Relaxed crystal structures

Y2PdSe (Cmcm), relaxed in r2SCAN:
{"group": "Cmcm", "cell": {"a": 3.878, "b": 22.729, "c": 4.244}, "sites": [["Y", "4c", 0, 0.0636, 0.25], ["Y", "4c", 0, 0.3204, 0.25], ["Pd", "4c", 0, 0.4558, 0.25], ["Se", "4c", 0, 0.1926, 0.25]]}

PdPtBi2 (Cmcm), relaxed in r2SCAN:
{"group": "Cmcm", "cell": {"a": 3.673, "b": 21.896, "c": 4.381}, "sites": [["Bi", "4c", 0, 0.0611, 0.25], ["Bi", "4c", 0, 0.8021, 0.25], ["Pd", "4c", 0, 0.4138, 0.25], ["Pt", "4c", 0, 0.669, 0.25]]}

PdPtTl2 (Cmcm), relaxed in r2SCAN:
{"group": "Cmcm", "cell": {"a": 4.025, "b": 20.748, "c": 3.849}, "sites": [["Tl", "4c", 0, 0.0642, 0.25], ["Tl", "4c", 0, 0.7984, 0.25], ["Pd", "4c", 0, 0.4485, 0.25], ["Pt", "4c", 0, 0.6591, 0.25]]}

PdPtHg2 (Cmcm), relaxed in r2SCAN:
{"group": "Cmcm", "cell": {"a": 3.743, "b": 18.962, "c": 4.14}, "sites": [["Hg", "4c", 0, 0.0575, 0.25], ["Hg", "4c", 0, 0.8116, 0.25], ["Pd", "4c", 0, 0.4406, 0.25], ["Pt", "4c", 0, 0.6668, 0.25]]}

PdPtIn2 (Cmcm), relaxed in r2SCAN:
{"group": "Cmcm", "cell": {"a": 3.642, "b": 19.271, "c": 4.197}, "sites": [["In", "4c", 0, 0.0595, 0.25], ["In", "4c", 0, 0.8058, 0.25], ["Pd", "4c", 0, 0.4459, 0.25], ["Pt", "4c", 0, 0.6638, 0.25]]}

Pt2PdSi (Cmcm), relaxed in r2SCAN:
{"group": "Cmcm", "cell": {"a": 3.978, "b": 15.676, "c": 3.936}, "sites": [["Pt", "4c", 0, 0.2494, 0.25], ["Pd", "4c", 0, 0.0676, 0.25], ["Pt", "4c", 0, 0.4325, 0.25], ["Si", "4c", 0, 0.6557, 0.25]]}

PdPt2As (Cmcm), relaxed in r2SCAN:
{"group": "Cmcm", "cell": {"a": 4.026, "b": 17.192, "c": 3.81}, "sites": [["Pt", "4c", 0, 0.2412, 0.25], ["Pd", "4c", 0, 0.0631, 0.25], ["Pt", "4c", 0, 0.4411, 0.25], ["As", "4c", 0, 0.6525, 0.25]]}

PdPtCdPb (Cmcm), relaxed in r2SCAN:
{"group": "Cmcm", "cell": {"a": 3.809, "b": 19.427, "c": 4.144}, "sites": [["Cd", "4c", 0, 0.0539, 0.25], ["Pb", "4c", 0, 0.8079, 0.25], ["Pd", "4c", 0, 0.4454, 0.25], ["Pt", "4c", 0, 0.6594, 0.25]]}

PdPtCdBi (Cmcm), relaxed in r2SCAN:
{"group": "Cmcm", "cell": {"a": 3.838, "b": 19.323, "c": 4.189}, "sites": [["Cd", "4c", 0, 0.0534, 0.25], ["Bi", "4c", 0, 0.8093, 0.25], ["Pd", "4c", 0, 0.4455, 0.25], ["Pt", "4c", 0, 0.66, 0.25]]}

RhPdZnBi (Cmcm), relaxed in PBEsol:
{"group": "Cmcm", "cell": {"a": 3.427, "b": 18.992, "c": 4.12}, "sites": [["Zn", "4c", 0, 0.0508, 0.25], ["Bi", "4c", 0, 0.8094, 0.25], ["Pd", "4c", 0, 0.4486, 0.25], ["Rh", "4c", 0, 0.653, 0.25]]}

PdPtHgPb (Cmcm), relaxed in r2SCAN:
{"group": "Cmcm", "cell": {"a": 3.882, "b": 20.052, "c": 4.025}, "sites": [["Hg", "4c", 0, 0.0559, 0.25], ["Pb", "4c", 0, 0.8044, 0.25], ["Pd", "4c", 0, 0.4469, 0.25], ["Pt", "4c", 0, 0.6589, 0.25]]}

MgPdPtPb (Cmcm), relaxed in PBEsol:
{"group": "Cmcm", "cell": {"a": 3.71, "b": 18.931, "c": 4.129}, "sites": [["Mg", "4c", 0, 0.0555, 0.25], ["Pb", "4c", 0, 0.8097, 0.25], ["Pd", "4c", 0, 0.4472, 0.25], ["Pt", "4c", 0, 0.657, 0.25]]}

PdPtCdPb (Cmcm), relaxed in r2SCAN:
{"group": "Cmcm", "cell": {"a": 3.996, "b": 19.609, "c": 3.953}, "sites": [["Cd", "4c", 0, 0.0542, 0.25], ["Pb", "4c", 0, 0.6922, 0.25], ["Pd", "4c", 0, 0.4453, 0.25], ["Pt", "4c", 0, 0.8408, 0.25]]}

PdPtCdSn (Cmcm), relaxed in PBEsol:
{"group": "Cmcm", "cell": {"a": 3.585, "b": 18.724, "c": 4.223}, "sites": [["Cd", "4c", 0, 0.053, 0.25], ["Sn", "4c", 0, 0.8111, 0.25], ["Pd", "4c", 0, 0.4372, 0.25], ["Pt", "4c", 0, 0.6673, 0.25]]}

PdPtZnPb (Cmcm), relaxed in r2SCAN:
{"group": "Cmcm", "cell": {"a": 3.585, "b": 18.93, "c": 4.16}, "sites": [["Zn", "4c", 0, 0.05, 0.25], ["Pb", "4c", 0, 0.8095, 0.25], ["Pd", "4c", 0, 0.45, 0.25], ["Pt", "4c", 0, 0.6506, 0.25]]}

PdPtInPb (Cmcm), relaxed in PBEsol:
{"group": "Cmcm", "cell": {"a": 3.807, "b": 19.817, "c": 4.073}, "sites": [["In", "4c", 0, 0.0579, 0.25], ["Pb", "4c", 0, 0.8039, 0.25], ["Pd", "4c", 0, 0.4496, 0.25], ["Pt", "4c", 0, 0.6551, 0.25]]}

PdPtTlIn (Cmcm), relaxed in PBEsol:
{"group": "Cmcm", "cell": {"a": 3.758, "b": 19.574, "c": 4.077}, "sites": [["In", "4c", 0, 0.0593, 0.25], ["Tl", "4c", 0, 0.8031, 0.25], ["Pd", "4c", 0, 0.4487, 0.25], ["Pt", "4c", 0, 0.6577, 0.25]]}

PdPtInPb (Cmcm), relaxed in r2SCAN:
{"group": "Cmcm", "cell": {"a": 3.819, "b": 19.981, "c": 4.122}, "sites": [["In", "4c", 0, 0.058, 0.25], ["Pb", "4c", 0, 0.8041, 0.25], ["Pd", "4c", 0, 0.4502, 0.25], ["Pt", "4c", 0, 0.655, 0.25]]}
